Relaxed structures from a DFT study of the aqueous cleavage of the Si-O bond of SiF3-OSi(OH)3 (a cluster model of SiO2) by F⁻ with NH4⁺; 3 further explicit waters, its parts already together

They can include metastable forms and fragments. Learned potentials proposed many of the starting structures.

The reactants' complex (4 F, 13 H, 1 N, 7 O and 2 Si atoms, singlet), relaxed in B3LYP-D4 in a continuum of water:
27
pbc="F F F"
O -0.872 -0.741 0.92
Si 0.046 -1.91 0.244
O -0.842 -2.868 -0.706
O 0.818 -2.835 1.332
O 1.194 -1.133 -0.674
Si 1.968 0.139 -1.185
F 3.148 0.585 -0.226
F 1.033 1.402 -1.397
F 2.639 -0.154 -2.593
F 0.679 1.014 1.82
N -0.673 2.854 0.487
O -2.007 -1.355 -2.604
O 2.125 -0.957 2.8
O -2.307 0.806 -0.841
H -0.325 -0.002 1.352
H -1.305 -2.402 -1.458
H 1.371 -2.296 1.96
H -1.21 3.471 1.106
H -0.076 2.19 1.059
H -1.326 2.286 -0.089
H -0.083 3.426 -0.125
H -2.157 -0.514 -2.114
H -1.379 -1.129 -3.308
H 3.047 -0.85 2.521
H 1.658 -0.142 2.476
H -1.921 0.219 -0.147
H -3.244 0.898 -0.609

The products' complex (4 F, 13 H, 1 N, 7 O and 2 Si atoms, singlet), relaxed in B3LYP-D4 in a continuum of water:
27
pbc="F F F"
O -0.374 2.319 0.88
Si 1.09 1.883 0.303
O 2.045 1.125 1.383
O 1.933 3.251 -0.023
O 0.924 0.899 -0.998
Si -2.208 -1.118 0.352
F -3.383 -2.161 0.768
F -0.871 -1.779 -0.31
F -2.872 -0.972 -1.217
F -1.495 -1.268 1.884
N 1.965 -1.692 -0.685
O -2.396 0.515 0.621
O 1.248 -1.395 2.065
O -1.195 0.808 -2.627
H -1.103 1.654 0.861
H 1.775 0.229 1.702
H 1.529 3.915 -0.601
H 1.461 -2.414 -1.209
H 2.968 -1.764 -0.883
H 1.791 -1.81 0.333
H -2.875 0.98 -0.083
H 0.27 -1.42 2.113
H 1.61 -0.745 -0.952
H 0.116 0.926 -1.582
H 1.571 -1.8 2.885
H -1.668 1.649 -2.716
H -1.855 0.185 -2.264

An intermediate (4 F, 13 H, 1 N, 7 O and 2 Si atoms, singlet), relaxed in B3LYP-D4 in a continuum of water:
27
pbc="F F F"
O -0.688 -0.111 1.827
Si 0.103 -1.407 1.207
O 1.652 -1.367 1.678
O -0.622 -2.742 1.818
O 0.035 -1.367 -0.422
Si -0.948 -1.086 -1.705
F 0.372 -0.585 -2.668
F -1.24 -2.268 -2.789
F -1.595 0.404 -1.887
F -2.363 -1.556 -0.869
N -0.071 2.318 0.417
O 1.791 1.415 -1.505
O 3.34 0.298 0.462
O -3.318 -0.154 1.288
H -1.679 -0.079 1.709
H 2.293 -0.757 1.213
H -0.361 -3.612 1.482
H -0.932 2.655 -0.028
H 0.319 3.065 1.001
H -0.292 1.489 1.008
H 0.621 2.048 -0.321
H 1.346 0.717 -2.034
H 2.169 2.037 -2.145
H 4.093 -0.167 0.067
H 2.856 0.703 -0.299
H -3.201 -0.61 0.43
H -3.677 0.718 1.064

An intermediate (4 F, 13 H, 1 N, 7 O and 2 Si atoms, singlet), relaxed in B3LYP-D4 in a continuum of water:
27
pbc="F F F"
O 1.062 -1.495 -1.755
Si -0.318 -1.087 -0.992
O -0.858 -2.337 -0.047
O -1.425 -0.729 -2.163
O -0.263 0.148 0.007
Si 0.596 1.482 0.651
F 1.248 2.907 1.288
F 1.365 1.794 -0.822
F 1.911 0.554 1.21
F -0.219 1.25 2.148
N -0.907 -1.389 2.635
O -0.868 2.569 0.099
O 3.184 -1.447 -0.091
O -1.99 1.962 -2.167
H 1.89 -1.546 -1.207
H -0.827 -3.246 -0.38
H 4.001 -1.138 -0.512
H -0.682 -0.382 2.488
H -0.188 -1.819 3.227
H -1.818 -1.479 3.097
H -0.93 -1.867 1.71
H -1.483 -1.279 -2.959
H -0.677 3.521 0.107
H 2.856 -0.681 0.427
H -1.29 2.347 -0.799
H -1.826 0.996 -2.286
H -1.545 2.391 -2.914

An intermediate (4 F, 13 H, 1 N, 7 O and 2 Si atoms, singlet), relaxed in B3LYP-D4 in a continuum of water:
27
pbc="F F F"
O -2.989 1.038 0.622
Si -1.489 1.505 0.153
O -0.741 1.954 1.548
O -1.606 2.734 -0.923
O -0.653 0.269 -0.489
Si 0.793 0.301 -1.593
F 0.137 -1.015 -2.44
F -0.037 1.38 -2.658
F 1.373 1.669 -0.742
F 2.155 0.327 -2.612
N 1.621 0.435 1.997
O 1.634 -0.786 -0.457
O -1.625 -1.998 -0.07
O 0.579 -3.113 0.148
H -3.666 0.905 -0.058
H -1.194 2.532 2.179
H -1.255 -1.033 -0.288
H 1.557 -0.229 2.775
H 0.781 1.046 1.983
H 2.459 1.013 2.119
H 1.068 -2.257 -0.068
H -1.072 2.564 -1.727
H 2.551 -0.925 -0.738
H -2.11 -2.32 -0.85
H -0.748 -2.587 0.049
H 1.675 -0.079 1.074
H 0.804 -3.33 1.066

An intermediate (4 F, 13 H, 1 N, 7 O and 2 Si atoms, singlet), relaxed in B3LYP-D4 in a continuum of water:
27
pbc="F F F"
O 1.878 1.257 0.944
Si 0.384 1.842 0.69
O 0.544 3.22 -0.172
O -0.468 2.14 2.032
O -0.53 0.731 -0.171
Si -2.043 -0.5 0.382
F -3.234 -1.609 0.758
F -1.309 -1.577 -0.716
F -2.903 0.183 -0.895
F -0.988 -1.056 1.595
N 1.404 -1.972 -1.107
O -2.576 0.726 1.481
O 1.712 -1.339 1.653
O 0.511 0.404 -2.573
H 1.943 0.322 1.268
H 1.273 3.298 -0.805
H -1.359 1.675 2.006
H 0.378 -2.087 -1.02
H 1.832 -2.802 -1.528
H 1.779 -1.811 -0.152
H -3.254 1.298 1.094
H 0.743 -1.386 1.799
H 1.562 -1.145 -1.702
H -0.222 0.579 -1.116
H 2.13 -1.735 2.432
H 0.911 1.225 -2.905
H -0.099 0.12 -3.273
